Relaxed structures from a DFT study of these cases:
- a Si dangling bond (backed by three Si, a model of the Pb1 centre) with added Br near the interface of SiO2 on Si(001)
- a Si dangling bond (backed by three Si, a model of the Pb1 centre) near the interface of SiO2 on Si(001)

They can include metastable forms and reference structures, such as a clean host or a free molecule. Learned potentials proposed many of the starting structures, and made any amorphous part.

A periodic cell (BrH5O86Si166), relaxed in r2SCAN:
258
Lattice="12.1738 0 0 0 12.1738 0 -0.3008 0.1299 29.8115" pbc="T T T"
O 0.911 8.327 0.036
O 5.962 6.091 0.103
Si 9.376 11.284 0.153
O 3.836 1.412 0.259
Si 2.424 8.927 0.371
O 10.432 10.124 0.516
Si 2.287 0.934 0.556
Si 4.474 5.562 0.631
Si 5.324 1.923 0.735
Si 11.926 3.923 0.742
Si 7.446 6.644 0.667
Si 11.682 7.684 0.668
Si 7.159 10.666 0.839
Si 9.576 3.31 0.896
O 9.904 0.353 1.028
Si 2.351 10.978 1.662
Si 3.506 7.348 1.817
Si 1.131 2.446 1.96
Si 8.416 4.994 2.03
Si 12.093 5.876 2.004
Si 7.194 8.595 1.967
Si 10.907 9.452 1.961
Si 6.151 0.165 2.093
Si 4.834 3.757 2.075
Si 9.682 1.436 2.244
Si 0.54 10.43 3.17
Si 4.172 11.574 3.184
Si 2.932 3.158 3.324
Si 1.762 6.656 3.267
Si 5.305 8.024 3.256
Si 6.651 4.315 3.419
Si 10.241 5.569 3.404
Si 9.036 9.125 3.361
Si 7.861 0.76 3.536
Si 11.601 1.808 3.47
Si 3.544 1.241 4.584
Si 1.133 8.565 4.557
Si 10.879 3.7 4.717
Si 2.369 4.934 4.731
Si 5.992 6.201 4.656
Si 4.751 9.817 4.655
Si 8.454 10.988 4.715
Si -0.034 12.124 4.732
Si 7.223 2.55 4.846
Si 9.653 7.363 4.777
Si 1.782 0.629 6.04
Si 5.337 1.857 6.039
Si 11.527 7.989 6.033
Si 2.931 9.168 5.995
Si 6.596 10.387 6.035
Si 9.082 3.113 6.127
Si 0.528 4.327 6.062
Si 4.203 5.544 6.054
Si 7.801 6.758 6.076
Si 10.282 11.572 6.073
Si 5.987 0.041 7.397
Si 9.676 1.247 7.419
Si 1.142 2.474 7.387
Si 4.776 3.694 7.401
Si 8.436 4.939 7.448
Si -0.069 6.154 7.407
Si 3.57 7.367 7.398
Si 7.208 8.578 7.43
Si 10.889 9.769 7.441
Si 2.36 10.982 7.399
Si 7.827 0.652 8.75
Si 11.498 1.874 8.765
Si 2.957 3.093 8.758
Si 6.601 4.289 8.777
Si 10.278 5.548 8.776
Si 1.755 6.74 8.766
Si 5.391 7.952 8.785
Si 9.048 9.16 8.79
Si 0.537 10.407 8.779
Si 4.174 11.588 8.764
Si -0.073 0.067 10.135
Si 3.561 1.258 10.108
Si 7.234 2.472 10.129
Si 10.898 3.709 10.125
Si 2.372 4.912 10.13
Si 1.126 8.561 10.113
Si 4.786 9.779 10.133
Si 8.436 11.011 10.117
Si 5.987 6.108 10.152
Si 9.641 7.325 10.16
Si 1.747 0.67 11.499
Si 5.392 1.854 11.46
Si 9.062 3.114 11.482
Si 0.568 4.288 11.49
Si 4.169 5.507 11.537
Si 7.816 6.691 11.526
Si 11.482 7.941 11.48
Si 2.95 9.148 11.461
Si 6.612 10.406 11.477
Si 10.26 11.637 11.472
Si 5.995 0.057 12.843
Si 9.679 1.306 12.836
Si -0.033 6.112 12.827
Si 7.187 8.559 12.806
Si 10.832 9.78 12.787
Si 2.332 10.97 12.787
Si 1.185 2.492 12.907
Si 4.805 3.646 12.861
Si 8.446 4.874 12.934
Si 3.531 7.357 12.873
Si 8.99 9.206 14.138
Si 0.5 10.332 14.109
Si 4.142 11.557 14.148
Si 7.829 0.752 14.175
Si 11.496 1.907 14.225
Si 10.357 5.518 14.202
Si 5.373 7.986 14.183
Si 3.051 3.016 14.299
Si 6.577 4.23 14.29
Si 1.736 6.704 14.269
Si -0.1 12.16 15.436
Si 5.972 6.166 15.501
Si 9.721 7.408 15.45
Si 8.368 11.073 15.457
Si 3.592 1.106 15.641
Si 10.923 3.714 15.649
Si 2.503 4.893 15.614
Si 1.047 8.551 15.579
Si 4.772 9.787 15.571
Si 7.149 2.397 15.758
Si 7.941 6.591 16.657
Si 10.28 11.447 16.743
Si 1.778 0.108 16.82
Si 2.827 9.357 16.84
Si 6.439 10.931 16.798
Si 8.888 3.556 16.896
Si 0.681 4.325 16.939
Si 11.246 8.468 16.908
Si 5.541 1.056 17.01
Si 4.303 5.572 17.028
O 8.293 5.068 17.143
O 10.731 9.965 17.279
O 2.322 10.827 17.343
O 0.389 5.788 17.593
H 4.795 4.349 17.733
H 10.037 0.16 17.911
O 7.839 7.628 17.911
O 1.267 0.777 18.213
O 1.043 3.365 18.213
O 3.06 8.422 18.183
O 6.879 10.161 18.196
O 9.228 3.1 18.433
O 11.34 7.846 18.417
Si 4.134 7.293 18.666
Si 11.71 6.343 18.847
Si 7.019 8.671 18.823
O 10.372 5.466 19
O 5.528 8.069 18.975
Si 1.59 2.103 19.06
Si 4.611 1.353 19.208
O 3.202 2.201 19.25
Si 9.671 4.142 19.603
O 4.327 12.022 19.791
O 3.708 6.691 20.137
O 5.629 2.131 20.203
O 0.44 6.315 20.166
O 7.83 8.79 20.211
O 0.795 1.974 20.464
O 10.768 3.403 20.491
O 8.404 4.626 20.451
H 2.139 10.987 20.566
O 6.061 5.687 20.79
Si 3.468 11.372 21.031
O 10.591 0.852 21.123
O 8.01 1.464 21.087
H 2.41 7.927 21.13
O 8.71 11.131 21.094
Si 11.534 2.179 21.18
Si 4.701 6.33 21.39
Si 6.558 2.017 21.522
Si 7.264 4.909 21.534
Si 8.128 9.684 21.525
Si 9.113 0.416 21.638
O 4.225 10.075 21.635
Si 0.545 6.882 21.671
O 1.74 7.958 21.82
O 6.732 3.502 22.14
O 11.328 7.597 22.058
O 3.353 0.316 22.199
O 5.078 7.683 22.176
O 4.004 5.221 22.334
O 6.734 9.807 22.323
O 9.221 9.027 22.494
O 5.867 1.051 22.636
O 0.759 5.583 22.614
Si 5.242 9.242 22.563
O 11.756 2.625 22.716
O 7.763 5.835 22.768
Si 4.338 1.105 23.201
O 3.889 2.652 23.151
O 9.961 4.572 23.196
Si 10.401 8.216 23.212
O 9.034 0.467 23.258
Si 3.87 4.195 23.581
Si 10.971 3.484 23.839
Si 8.946 5.647 23.859
O 9.727 7.035 24.102
Si 1.051 5.237 24.158
O 11.3 9.133 24.205
O 4.964 9.409 24.159
O 2.449 4.464 24.291
O 11.33 0.248 24.426
Si 9.862 0.901 24.568
O 4.252 0.422 24.674
O 10.045 2.498 24.714
O -0.106 4.255 24.738
O 5.034 4.448 24.686
O 1.7 11.983 24.939
O 1.058 6.611 24.986
O 4.827 6.996 25.025
O 8.384 5.107 25.266
Si 5.412 8.458 25.397
O 7.037 8.482 25.585
Si 0.228 12.145 25.59
Si 3.088 12.237 25.743
Si 4.942 5.599 25.823
Si 11.169 9.362 25.813
O 9.152 0.4 25.904
O 9.575 9.4 26.059
O -0.256 10.738 26.276
Si 1.07 7.335 26.425
O 2.206 8.483 26.355
O 0.331 1.292 26.569
O 11.829 8.109 26.623
Si 8.055 9.27 26.579
O 2.927 1.342 26.736
Si 7.739 5.106 26.741
O 3.669 5.275 26.744
O 6.265 5.764 26.726
O 7.47 10.772 26.726
O 3.284 10.936 26.678
O 4.74 8.857 26.815
O 7.45 3.6 27.221
Si 3.253 9.396 27.171
Si 8.294 12.093 27.16
Si 1.58 1.907 27.451
O 1.778 3.531 27.589
O 1.368 6.19 27.555
O 7.32 1.082 27.682
O 8.716 5.929 27.741
Si 2.476 5.004 27.788
O 8.143 8.519 28.01
Si 7.311 2.523 28.405
O 9.276 11.704 28.386
O 2.862 9.249 28.736
Si 8.704 7.198 28.781
O 1.301 1.22 28.894
Br 5.372 10.955 28.994
H -0.139 4.302 29.148
O 5.933 2.569 29.27
O 8.592 2.793 29.35
O 3.155 5.164 29.257
O 10.222 7.454 29.348

A periodic cell (BrH5O86Si166), relaxed in HSE06:
258
Lattice="12.1738 0 0 0 12.1738 0 -0.3008 0.1299 29.8115" pbc="T T T"
O 5.969 6.102 0.132
O 0.915 8.334 0.066
Si 9.386 11.297 0.173
O 3.842 1.406 0.296
Si 2.426 8.937 0.39
O 10.447 10.149 0.546
Si 2.292 0.937 0.583
Si 4.48 5.57 0.641
Si 7.452 6.652 0.689
Si 11.682 7.694 0.688
Si 5.331 1.921 0.754
Si 11.924 3.929 0.777
Si 9.577 3.322 0.931
Si 7.172 10.667 0.863
O 9.892 0.374 1.042
Si 2.354 10.982 1.687
Si 3.508 7.354 1.829
Si 1.133 2.45 1.983
Si 12.093 5.887 2.025
Si 7.198 8.599 1.989
Si 10.912 9.461 1.981
Si 6.154 0.162 2.111
Si 4.837 3.761 2.083
Si 8.418 5.005 2.058
Si 9.68 1.444 2.265
Si 0.545 10.433 3.19
Si 4.175 11.576 3.199
Si 2.937 3.165 3.335
Si 1.766 6.662 3.28
Si 5.305 8.028 3.268
Si 6.65 4.32 3.432
Si 10.245 5.578 3.423
Si 9.04 9.129 3.377
Si 11.603 1.809 3.485
Si 7.86 0.763 3.554
Si 3.547 1.246 4.591
Si 1.138 8.567 4.569
Si 10.882 3.704 4.724
Si 2.372 4.939 4.74
Si 5.992 6.206 4.665
Si 4.753 9.82 4.667
Si 8.455 10.991 4.726
Si -0.033 12.126 4.746
Si 9.656 7.37 4.793
Si 7.222 2.556 4.857
Si 1.785 0.634 6.045
Si 5.337 1.86 6.044
Si 11.532 7.994 6.042
Si 2.934 9.171 6.004
Si 6.597 10.389 6.043
Si 9.084 3.118 6.131
Si 0.53 4.33 6.066
Si 4.205 5.549 6.06
Si 7.801 6.762 6.082
Si 10.283 11.575 6.081
Si 5.988 0.045 7.399
Si 9.677 1.251 7.42
Si 1.144 2.478 7.387
Si 4.777 3.698 7.402
Si 8.437 4.943 7.449
Si -0.067 6.157 7.409
Si 3.572 7.37 7.401
Si 7.209 8.581 7.434
Si 10.891 9.773 7.445
Si 2.361 10.986 7.4
Si 7.827 0.656 8.747
Si 11.498 1.879 8.761
Si 2.958 3.097 8.755
Si 6.603 4.292 8.773
Si 10.28 5.551 8.772
Si 1.757 6.743 8.764
Si 5.392 7.955 8.785
Si 9.049 9.162 8.789
Si 0.539 10.413 8.778
Si 4.175 11.592 8.762
Si -0.073 0.073 10.128
Si 3.561 1.262 10.101
Si 7.235 2.476 10.122
Si 10.899 3.712 10.118
Si 2.372 4.915 10.123
Si 5.988 6.109 10.145
Si 1.127 8.565 10.105
Si 4.786 9.783 10.126
Si 8.438 11.015 10.109
Si 9.642 7.327 10.153
Si 5.393 1.858 11.449
Si 2.951 9.151 11.448
Si 1.747 0.676 11.489
Si 9.063 3.117 11.471
Si 0.569 4.289 11.479
Si 4.169 5.508 11.525
Si 7.817 6.69 11.515
Si 11.483 7.944 11.468
Si 6.613 10.411 11.464
Si 10.261 11.642 11.461
Si 5.998 0.062 12.827
Si 9.679 1.31 12.823
Si 4.804 3.648 12.848
Si -0.033 6.114 12.81
Si 7.188 8.562 12.785
Si 10.833 9.783 12.77
Si 2.33 10.973 12.768
Si 1.186 2.495 12.895
Si 8.444 4.874 12.921
Si 3.53 7.359 12.854
Si 8.989 9.212 14.112
Si 0.501 10.332 14.089
Si 4.141 11.562 14.122
Si 7.828 0.758 14.16
Si 11.495 1.908 14.209
Si 10.357 5.517 14.181
Si 1.736 6.705 14.247
Si 5.373 7.989 14.157
Si 3.05 3.02 14.285
Si 6.574 4.23 14.274
Si 9.719 7.412 15.417
Si 8.371 11.076 15.433
Si -0.1 12.158 15.414
Si 5.972 6.17 15.474
Si 4.772 9.793 15.535
Si 3.592 1.105 15.617
Si 10.921 3.716 15.63
Si 2.5 4.899 15.595
Si 1.051 8.551 15.554
Si 7.141 2.398 15.742
Si 7.94 6.6 16.625
Si 10.284 11.438 16.718
Si 1.78 0.102 16.793
Si 2.835 9.355 16.81
Si 6.436 10.934 16.762
Si 8.881 3.564 16.871
Si 0.682 4.32 16.92
Si 11.248 8.461 16.874
Si 5.533 1.046 16.991
Si 4.306 5.572 16.999
O 8.292 5.076 17.102
O 10.738 9.957 17.241
O 2.328 10.822 17.308
O 0.386 5.771 17.592
H 4.796 4.345 17.692
H 10.043 0.143 17.892
O 7.842 7.639 17.876
O 3.08 8.418 18.144
O 1.274 0.766 18.188
O 1.057 3.345 18.174
O 6.867 10.159 18.156
O 9.205 3.112 18.41
O 11.332 7.835 18.378
Si 4.148 7.291 18.639
Si 11.696 6.339 18.829
Si 7.023 8.677 18.79
O 5.541 8.061 18.947
Si 1.592 2.09 19.034
O 10.361 5.463 18.984
Si 4.604 1.329 19.2
O 3.202 2.186 19.234
Si 9.661 4.141 19.584
O 4.305 12.01 19.797
O 3.724 6.694 20.112
O 5.635 2.094 20.187
O 0.408 6.325 20.156
O 7.835 8.813 20.174
O 0.784 1.966 20.431
O 10.759 3.385 20.453
O 8.409 4.624 20.451
H 2.125 10.983 20.599
O 6.079 5.705 20.789
O 10.586 0.849 21.12
O 8.004 1.45 21.106
H 2.407 7.918 21.085
O 8.713 11.13 21.108
Si 3.459 11.372 21.05
Si 11.53 2.175 21.155
Si 4.708 6.334 21.372
Si 6.549 2.004 21.515
Si 7.266 4.903 21.529
Si 8.124 9.681 21.506
Si 0.537 6.912 21.649
Si 9.116 0.412 21.651
O 4.221 10.085 21.66
O 1.72 8.002 21.75
O 6.716 3.497 22.108
O 11.327 7.62 22.058
O 3.351 0.323 22.21
O 5.056 7.682 22.173
O 4.015 5.213 22.302
O 6.729 9.789 22.298
O 9.207 9.013 22.474
O 5.856 1.061 22.642
O 0.781 5.628 22.6
Si 5.239 9.236 22.566
O 11.755 2.635 22.684
O 7.76 5.802 22.781
Si 4.331 1.115 23.211
O 3.884 2.66 23.159
O 9.97 4.574 23.198
Si 10.387 8.22 23.206
O 9.054 0.471 23.27
Si 3.878 4.208 23.562
Si 10.988 3.489 23.82
Si 8.949 5.638 23.864
Si 1.066 5.262 24.138
O 9.716 7.034 24.085
O 11.27 9.138 24.208
O 4.985 9.401 24.163
O 2.463 4.496 24.268
O 11.34 0.256 24.451
Si 9.875 0.911 24.58
O 4.244 0.438 24.686
O 10.072 2.506 24.707
O -0.081 4.264 24.702
O 5.041 4.47 24.663
O 1.073 6.621 24.985
O 1.701 11.987 24.961
O 4.827 7.007 25.06
O 8.41 5.107 25.283
Si 5.416 8.467 25.418
O 7.035 8.499 25.621
Si 0.232 12.142 25.614
Si 4.949 5.594 25.823
Si 11.167 9.355 25.818
Si 3.088 12.247 25.76
O 9.16 0.427 25.919
O 9.579 9.389 26.086
O -0.256 10.729 26.279
Si 1.083 7.335 26.426
O 2.209 8.49 26.379
O 0.338 1.277 26.604
O 11.839 8.104 26.615
Si 8.062 9.28 26.608
O 3.688 5.238 26.747
O 6.276 5.749 26.716
O 7.496 10.788 26.747
O 3.283 10.948 26.694
O 2.929 1.347 26.755
Si 7.753 5.106 26.751
O 4.736 8.879 26.826
O 7.466 3.607 27.246
Si 3.252 9.411 27.19
Si 8.314 12.111 27.18
Si 1.585 1.905 27.476
O 1.389 6.185 27.545
O 1.782 3.529 27.614
O 7.343 1.096 27.707
Si 2.492 4.998 27.793
O 8.711 5.944 27.755
O 8.147 8.529 28.037
Si 7.323 2.534 28.431
O 9.289 11.717 28.408
Si 8.708 7.205 28.8
O 2.861 9.272 28.755
O 1.314 1.225 28.921
Br 5.394 10.952 29.02
H -0.148 4.302 29.181
O 5.943 2.563 29.292
O 3.17 5.182 29.257
O 8.591 2.822 29.382
O 10.221 7.46 29.372
